Relaxed surfaces of Zn5Al8 (I4/m)

Miller indices refer to the conventional cell with roughly a = 10.1 Å, c = 3.9 Å. A slab's termination, or an adsorbate's site, needn't be the most stable one. Unless it was free, the lattice is the bulk crystal's, which may come from another functional.

A (231) slab (32 Al and 20 Zn atoms), relaxed in r2SCAN:
52
Lattice="7.3913 0 0 2.6825 11.9418 0 0 0 20.8493" pbc="T T F"
Al 1.533 0.289 7.018
Zn 6.34 1.237 6.993
Al 3.716 2.168 6.985
Al 1.038 3.08 7
Al 5.815 4.052 7.001
Zn 7.94 5.819 7.041
Al 7.442 8.557 7.04
Zn 9.534 10.369 7.019
Al 6.933 11.319 6.998
Zn 3.176 4.922 7.056
Zn 5.306 6.758 7.064
Al 2.688 7.621 7.069
Al 4.795 9.462 7.066
Al 3.183 0.587 9.265
Zn 0.549 1.532 9.29
Al 5.324 2.458 9.258
Al 2.629 3.359 9.281
Zn 7.402 4.296 9.308
Al 4.756 5.222 9.316
Al 2.087 6.115 9.337
Al 6.865 7.058 9.316
Zn 8.996 8.857 9.332
Zn 6.385 9.786 9.324
Al 3.742 10.672 9.318
Al 8.536 11.633 9.268
Zn 4.218 7.951 9.373
Zn 0.005 0.005 11.517
Zn 4.782 0.911 11.476
Al 2.136 1.804 11.533
Al 6.914 2.747 11.513
Al 4.245 3.64 11.533
Zn 1.599 4.566 11.542
Al 7.942 10.132 11.532
Zn 5.299 11.018 11.526
Al 6.372 5.503 11.568
Al 3.676 6.404 11.591
Zn 8.452 7.33 11.56
Al 5.818 8.275 11.584
Al 3.147 9.171 11.582
Al 1.559 0.305 13.81
Al 6.313 1.241 13.78
Zn 3.694 2.104 13.785
Zn 1.061 3.043 13.809
Zn 5.825 3.94 13.793
Al 3.185 4.81 13.849
Al 7.963 5.782 13.85
Al 7.468 8.573 13.831
Zn 9.54 10.435 13.831
Al 6.888 11.342 13.784
Al 5.285 6.694 13.865
Zn 2.661 7.625 13.857
Al 4.751 9.484 13.851

A (231) slab with F added as an adsorbate (32 Al, 1 F and 20 Zn atoms), relaxed in r2SCAN with the first 26 atoms held:
53
Lattice="7.3913 0 0 2.6825 11.9418 0 0 0 20.8493" pbc="T T F"
Zn 6.34 1.237 5.743
Al 3.716 2.168 5.735
Al 1.038 3.08 5.75
Al 6.933 11.319 5.748
Al 1.533 0.289 5.768
Al 5.815 4.052 5.751
Zn 3.176 4.922 5.806
Zn 7.94 5.819 5.791
Zn 5.306 6.758 5.814
Al 2.688 7.621 5.819
Al 7.442 8.557 5.79
Al 4.795 9.462 5.816
Zn 9.534 10.369 5.769
Al 3.183 0.587 8.015
Zn 0.549 1.532 8.04
Al 5.324 2.458 8.008
Al 2.629 3.359 8.031
Al 8.536 11.633 8.018
Zn 7.402 4.296 8.058
Al 4.756 5.222 8.066
Al 2.087 6.115 8.087
Al 6.865 7.058 8.066
Zn 4.218 7.951 8.123
Zn 8.996 8.857 8.082
Zn 6.385 9.786 8.074
Al 3.742 10.672 8.068
Zn 4.776 0.928 10.247
Al 6.939 2.706 10.227
Al 2.172 1.806 10.298
Al 4.253 3.667 10.344
Zn 1.579 4.57 10.283
Zn 8.416 7.332 10.316
Al 5.794 8.294 10.332
Al 3.122 9.172 10.322
Al 7.915 10.159 10.294
Zn 5.285 11.031 10.292
Zn 2.694 11.924 10.277
Al 6.345 5.497 10.365
Al 3.673 6.405 10.43
Al 6.367 1.167 12.53
Zn 6.025 3.769 12.454
Al 1.587 0.283 12.578
Zn 3.758 2.145 12.55
Zn 1.153 2.991 12.586
Al 7.94 5.792 12.614
Zn 2.552 7.708 12.558
Al 7.407 8.598 12.6
Al 4.696 9.47 12.614
Zn 9.509 10.424 12.603
Al 6.882 11.349 12.555
Al 3.116 4.817 12.67
Al 5.27 6.765 12.695
F 4.373 5.567 13.843

A (231) slab with F added as an adsorbate (32 Al, 1 F and 20 Zn atoms), relaxed in r2SCAN with the first 26 atoms held:
53
Lattice="7.3913 0 0 2.6825 11.9418 0 0 0 20.8493" pbc="T T F"
Zn 6.34 1.237 5.743
Al 3.716 2.168 5.735
Al 1.038 3.08 5.75
Al 6.933 11.319 5.748
Al 1.533 0.289 5.768
Al 5.815 4.052 5.751
Zn 3.176 4.922 5.806
Zn 7.94 5.819 5.791
Zn 5.306 6.758 5.814
Al 2.688 7.621 5.819
Al 7.442 8.557 5.79
Al 4.795 9.462 5.816
Zn 9.534 10.369 5.769
Al 3.183 0.587 8.015
Zn 0.549 1.532 8.04
Al 5.324 2.458 8.008
Al 2.629 3.359 8.031
Al 8.536 11.633 8.018
Zn 7.402 4.296 8.058
Al 4.756 5.222 8.066
Al 2.087 6.115 8.087
Al 6.865 7.058 8.066
Zn 4.218 7.951 8.123
Zn 8.996 8.857 8.082
Zn 6.385 9.786 8.074
Al 3.742 10.672 8.068
Zn 4.769 0.913 10.237
Zn 0.025 0.007 10.284
Al 6.924 2.742 10.266
Al 4.23 3.631 10.298
Zn 1.606 4.553 10.305
Al 6.369 5.496 10.335
Zn 8.45 7.33 10.324
Al 5.826 8.285 10.349
Al 3.143 9.181 10.343
Al 7.942 10.149 10.298
Zn 5.281 11.02 10.291
Al 2.123 1.743 10.36
Al 3.682 6.409 10.351
Al 6.359 1.241 12.507
Zn 3.709 2.107 12.55
Zn 5.82 3.933 12.538
Al 6.855 11.381 12.517
Zn 1.067 3.041 12.563
Al 3.187 4.825 12.606
Al 7.959 5.789 12.609
Al 5.283 6.728 12.624
Zn 2.667 7.651 12.62
Al 7.488 8.6 12.591
Al 4.739 9.53 12.593
Zn 9.567 10.494 12.574
Al 1.585 0.357 13.233
F 1.593 0.416 14.907

A (110) slab with F added as an adsorbate (32 Al, 1 F and 20 Zn atoms), relaxed in r2SCAN with the first 27 atoms held:
53
Lattice="7.3913 0 0 -2.146 7.6708 0 0 0 28.176" pbc="T T F"
Zn 5.118 7.605 6.086
Zn 3.543 3.02 6.437
Zn 2.634 6.953 6.434
Al 1.086 2.198 6.792
Al -0.022 6.345 6.777
Al 4.748 5.243 7.129
Al 5.759 1.782 7.196
Al 2.071 4.726 7.824
Al 3.23 0.882 7.958
Zn -0.484 4.005 8.218
Zn 0.616 0.181 8.631
Al 3.25 7.092 8.992
Al 4.261 3.259 9.069
Al 1.56 2.528 9.544
Al 0.505 6.313 9.541
Zn 5.282 5.575 9.996
Zn 6.33 1.793 10.071
Al 3.69 1.031 10.686
Al 2.61 4.864 10.653
Al -0.065 4.109 11.122
Al 1.031 0.292 11.231
Al 3.655 7.219 11.725
Al 4.731 3.395 11.8
Zn 2.094 2.648 12.314
Zn 1.005 6.484 12.281
Zn 5.778 5.745 12.819
Zn -0.533 1.925 12.857
Zn 4.24 1.188 13.387
Zn 3.128 5.034 13.377
Al 1.583 0.47 13.927
Al 0.494 4.288 13.884
Al 4.204 7.383 14.434
Al 5.292 3.572 14.558
Al 2.619 2.823 15.043
Al 1.537 6.646 15.004
Zn -0.023 2.144 15.604
Zn -1.111 5.907 15.585
Al 4.771 1.35 16.129
Al 3.675 5.146 16.163
Al 2.015 0.565 16.637
Al 0.907 4.46 16.706
Zn 4.638 7.528 17.042
Zn 5.757 3.738 17.534
Al 1.978 6.783 17.737
Al 3.23 2.876 17.814
Al 0.506 2.272 18.338
Al 5.271 1.305 18.924
Al 4.206 5.534 18.881
Al -0.485 5.85 18.854
Zn 2.578 0.715 19.216
Zn 1.935 4.514 19.254
Zn 0.093 0.104 19.655
F 0.224 5.089 20.279

A (110) slab with F added as an adsorbate (32 Al, 1 F and 20 Zn atoms), relaxed in r2SCAN with the first 27 atoms held:
53
Lattice="7.3913 0 0 -2.146 7.6708 0 0 0 28.176" pbc="T T F"
Zn 5.118 7.605 6.086
Zn 3.543 3.02 6.437
Zn 2.634 6.953 6.434
Al 1.086 2.198 6.792
Al -0.022 6.345 6.777
Al 4.748 5.243 7.129
Al 5.759 1.782 7.196
Al 2.071 4.726 7.824
Al 3.23 0.882 7.958
Zn -0.484 4.005 8.218
Zn 0.616 0.181 8.631
Al 3.25 7.092 8.992
Al 4.261 3.259 9.069
Al 1.56 2.528 9.544
Al 0.505 6.313 9.541
Zn 5.282 5.575 9.996
Zn 6.33 1.793 10.071
Al 3.69 1.031 10.686
Al 2.61 4.864 10.653
Al -0.065 4.109 11.122
Al 1.031 0.292 11.231
Al 3.655 7.219 11.725
Al 4.731 3.395 11.8
Zn 2.094 2.648 12.314
Zn 1.005 6.484 12.281
Zn 5.778 5.745 12.819
Zn -0.533 1.925 12.857
Zn 4.248 1.193 13.394
Zn 3.15 5.013 13.38
Al 1.591 0.439 13.931
Al 0.492 4.286 13.87
Al 4.199 7.368 14.424
Al 5.276 3.561 14.553
Al 2.627 2.814 14.996
Al 1.572 6.641 15.008
Zn -0.02 2.088 15.617
Zn -1.104 5.881 15.625
Al 4.748 1.342 16.186
Al 3.66 5.171 16.237
Al 0.944 4.447 16.626
Al 2.062 0.507 16.658
Zn 4.69 7.532 16.993
Zn 5.745 3.677 17.312
Al 2.998 2.885 17.726
Al 2.208 6.891 17.946
Al 0.368 2.192 18.446
Al -0.584 5.993 18.486
Zn 1.618 4.605 19.172
Zn 2.51 0.727 19.252
Al 5.076 1.838 19.266
Al 4.277 4.886 19.274
Zn 4.808 7.53 19.565
F 4.831 3.404 20.314

A (110) slab (32 Al and 20 Zn atoms), relaxed in r2SCAN with the first 27 atoms held:
52
Lattice="7.3913 0 0 -2.146 7.6708 0 0 0 28.176" pbc="T T F"
Zn 5.118 7.605 6.086
Zn 3.543 3.02 6.437
Zn 2.634 6.953 6.434
Al 1.086 2.198 6.792
Al -0.022 6.345 6.777
Al 4.748 5.243 7.129
Al 5.759 1.782 7.196
Al 2.071 4.726 7.824
Al 3.23 0.882 7.958
Zn -0.484 4.005 8.218
Zn 0.616 0.181 8.631
Al 3.25 7.092 8.992
Al 4.261 3.259 9.069
Al 1.56 2.528 9.544
Al 0.505 6.313 9.541
Zn 5.282 5.575 9.996
Zn 6.33 1.793 10.071
Al 3.69 1.031 10.686
Al 2.61 4.864 10.653
Al -0.065 4.109 11.122
Al 1.031 0.292 11.231
Al 3.655 7.219 11.725
Al 4.731 3.395 11.8
Zn 2.094 2.648 12.314
Zn 1.005 6.484 12.281
Zn 5.778 5.745 12.819
Zn -0.533 1.925 12.857
Zn 4.24 1.189 13.393
Zn 3.149 5.031 13.361
Al 1.576 0.456 13.939
Al 0.5 4.281 13.871
Al 4.207 7.383 14.44
Al 5.301 3.561 14.553
Al 2.626 2.815 15.018
Al 1.551 6.647 14.986
Zn -1.091 5.892 15.588
Zn -0.05 2.094 15.674
Al 4.732 1.362 16.146
Al 3.672 5.145 16.143
Al 0.965 4.412 16.611
Al 1.989 0.581 16.678
Zn 4.622 7.495 17.06
Zn 5.699 3.661 17.487
Al 1.994 6.793 17.715
Al 3.139 2.942 17.845
Al -0.549 5.9 18.471
Al 0.462 2.427 18.567
Al 5.239 1.321 18.92
Al 4.13 5.479 18.901
Zn 1.669 4.656 19.248
Zn 2.58 0.713 19.25
Zn 0.107 0.07 19.619
